Relaxed structures: F-43m InP(110) on Pmmm KAuO2(010)

3 cells of InP(110) on 4 of KAuO2(010), with [001] along [001]; the film is strained by −1.4% and −3.1% in the plane and +1.6% along its normal. The learned potential PET-MAD placed the film on the substrate, for up to three pairs of terminations. DFT then relaxed up to 6 Å on each side of the interface, with the rest of the substrate held and the rest of the film rigid, and the same atoms of each slab alone.

The interface (28 Au, 33 In, 28 K, 56 O and 33 P atoms), relaxed in r2SCAN+rVV10:
178
Lattice="0 5.8059 0 -12.0998 0 0 0 0 61.44" pbc="T T F"
K -12.095 5.803 6.883
K -6.045 5.803 6.883
O -10.59 1.58 8.402
O -7.553 1.58 8.407
O -4.54 1.58 8.402
O -1.503 1.58 8.407
Au -9.071 2.902 8.393
Au -3.022 2.902 8.393
O -10.589 4.225 8.405
O -7.555 4.225 8.409
O -4.539 4.225 8.405
O -1.505 4.225 8.409
Au -12.096 2.903 8.451
Au -6.046 2.903 8.451
K -9.072 0.001 10.054
K -3.022 0.001 10.054
K -12.097 0.001 10.237
K -6.047 0.001 10.237
O -10.587 1.575 11.937
O -7.563 1.575 11.937
O -4.537 1.575 11.937
O -1.513 1.575 11.937
Au -9.074 2.904 11.942
Au -6.05 2.904 11.937
Au -3.024 2.904 11.942
Au 0 2.904 11.937
O -10.588 4.232 11.937
O -7.563 4.232 11.936
O -4.538 4.232 11.937
O -1.513 4.232 11.936
K -9.075 0 13.687
K -6.05 0 13.687
K -3.025 0 13.687
K 0 0 13.687
O -10.587 1.568 15.447
O -7.562 1.568 15.447
O -4.537 1.568 15.447
O -1.512 1.568 15.447
Au -9.075 2.903 15.447
Au -6.05 2.903 15.447
Au -3.025 2.903 15.447
Au 0 2.903 15.447
O -10.587 4.238 15.447
O -7.562 4.238 15.447
O -4.537 4.238 15.447
O -1.512 4.238 15.447
K -9.075 0 17.207
K -6.05 0 17.207
K -3.025 0 17.207
K 0 0 17.207
O -10.587 1.568 18.966
O -7.562 1.568 18.966
O -4.537 1.568 18.966
O -1.512 1.568 18.966
Au -9.075 2.903 18.966
Au -6.05 2.903 18.966
Au -3.025 2.903 18.966
Au 0 2.903 18.966
O -10.587 4.238 18.966
O -7.562 4.238 18.966
O -4.537 4.238 18.966
O -1.512 4.238 18.966
K -9.075 0 20.726
K -6.05 0 20.726
K -3.025 0 20.726
K 0 0 20.726
O -10.587 1.568 22.486
O -7.562 1.568 22.486
O -4.537 1.568 22.486
O -1.512 1.568 22.486
Au -9.075 2.903 22.486
Au -6.05 2.903 22.486
Au -3.025 2.903 22.486
Au 0 2.903 22.486
O -10.587 4.238 22.486
O -7.562 4.238 22.486
O -4.537 4.238 22.486
O -1.512 4.238 22.486
K -9.075 0 24.245
K -6.05 0 24.245
K -3.025 0 24.245
K 0 0 24.245
O -10.59 1.58 25.98
O -7.564 1.579 25.994
O -4.542 1.581 25.972
O -1.514 1.581 25.964
Au -9.077 2.909 26.013
Au -6.053 2.907 26.014
Au -3.028 2.909 25.993
Au -0.002 2.908 26.002
O -10.59 4.238 26.035
O -7.563 4.238 26.05
O -4.543 4.237 26.026
O -1.513 4.237 26.017
K -9.081 0.027 27.679
K -3.029 0.028 27.658
K -6.057 0.009 27.908
K -0.006 0.012 27.882
O -10.589 1.634 29.411
O -4.526 1.645 29.385
O -1.533 1.646 29.367
O -7.573 1.629 29.458
Au -9.08 2.948 29.518
Au -0.011 2.944 29.518
Au -3.03 2.972 29.46
Au -6.049 2.939 29.552
O -10.602 4.256 29.649
O -4.545 4.274 29.621
O -1.514 4.278 29.593
O -7.559 4.248 29.717
K -9.104 0.067 30.949
K -3.025 0.153 30.957
P -5.301 2.258 32.886
P -1.282 2.31 32.91
P -9.347 2.446 32.951
In -7.252 3.643 33.51
In -11.415 3.678 33.514
In -3.315 3.54 33.621
In -5.316 1.136 35.198
In -1.277 1.147 35.196
In -9.341 1.185 35.177
P -7.335 5.44 35.27
P -3.295 5.422 35.285
P -11.355 5.456 35.283
P -9.344 2.511 37.369
P -5.315 2.51 37.364
P -1.278 2.511 37.367
In -11.359 4.025 37.4
In -7.332 4.027 37.399
In -3.296 4.018 37.414
In -9.345 1.134 39.5
In -5.312 1.134 39.5
In -1.279 1.134 39.5
P -11.362 5.439 39.499
P -7.329 5.439 39.499
P -3.295 5.439 39.499
P -9.345 2.536 41.614
P -5.312 2.536 41.614
P -1.279 2.536 41.614
In -11.362 4.037 41.614
In -7.329 4.037 41.614
In -3.295 4.037 41.614
In -9.345 1.134 43.729
In -5.312 1.134 43.729
In -1.279 1.134 43.729
P -11.362 5.439 43.728
P -7.329 5.439 43.728
P -3.295 5.439 43.728
P -9.345 2.536 45.843
P -5.312 2.536 45.843
P -1.279 2.536 45.843
In -11.362 4.037 45.843
In -7.329 4.037 45.843
In -3.295 4.037 45.843
In -9.345 1.134 47.958
In -5.312 1.134 47.958
In -1.279 1.134 47.958
P -11.362 5.439 47.958
P -7.329 5.439 47.958
P -3.295 5.439 47.958
In -11.361 4.014 50.035
In -7.327 4.014 50.035
In -3.294 4.014 50.035
P -9.345 2.504 50.096
P -5.311 2.504 50.096
P -1.278 2.504 50.096
P -11.361 5.433 52.15
P -7.328 5.433 52.15
P -3.295 5.433 52.15
In -9.344 1.128 52.27
In -5.311 1.128 52.27
In -1.278 1.128 52.27
In -11.364 3.615 53.857
In -7.331 3.615 53.857
In -3.298 3.615 53.857
P -9.347 2.341 54.542
P -5.314 2.341 54.542
P -1.281 2.341 54.542

The strained slab of F-43m InP(110) alone (33 In and 33 P atoms), relaxed in r2SCAN+rVV10:
66
Lattice="0 5.8059 0 -12.0998 0 0 0 0 35.84" pbc="T T F"
P -9.348 2.333 7.096
P -5.315 2.333 7.096
P -1.282 2.333 7.096
In -11.365 3.616 7.78
In -7.332 3.616 7.78
In -3.298 3.616 7.78
In -9.348 1.139 9.364
In -5.314 1.139 9.364
In -1.281 1.139 9.364
P -11.364 5.437 9.497
P -7.331 5.437 9.497
P -3.298 5.437 9.497
P -9.347 2.502 11.548
P -5.314 2.502 11.548
P -1.281 2.502 11.548
In -11.364 4.013 11.609
In -7.331 4.013 11.609
In -3.297 4.013 11.609
In -9.348 1.134 13.692
In -5.314 1.134 13.692
In -1.281 1.134 13.692
P -11.364 5.439 13.691
P -7.331 5.439 13.691
P -3.298 5.439 13.691
P -9.348 2.536 15.806
P -5.314 2.536 15.806
P -1.281 2.536 15.806
In -11.364 4.037 15.806
In -7.331 4.037 15.806
In -3.298 4.037 15.806
In -9.348 1.134 17.921
In -5.314 1.134 17.921
In -1.281 1.134 17.921
P -11.364 5.439 17.921
P -7.331 5.439 17.921
P -3.298 5.439 17.921
P -9.348 2.536 20.035
P -5.314 2.536 20.035
P -1.281 2.536 20.035
In -11.364 4.037 20.035
In -7.331 4.037 20.035
In -3.298 4.037 20.035
P -11.364 5.439 22.15
P -7.331 5.439 22.15
P -3.298 5.439 22.15
In -9.348 1.134 22.15
In -5.314 1.134 22.15
In -1.281 1.134 22.15
In -11.363 4.014 24.227
In -7.33 4.014 24.227
In -3.296 4.014 24.227
P -9.347 2.504 24.288
P -5.314 2.504 24.288
P -1.28 2.504 24.288
P -11.363 5.433 26.342
P -7.33 5.433 26.342
P -3.297 5.433 26.342
In -9.347 1.128 26.462
In -5.313 1.128 26.462
In -1.28 1.128 26.462
In -11.367 3.615 28.049
In -7.333 3.615 28.049
In -3.3 3.615 28.049
P -9.349 2.341 28.734
P -5.316 2.341 28.734
P -1.283 2.341 28.734
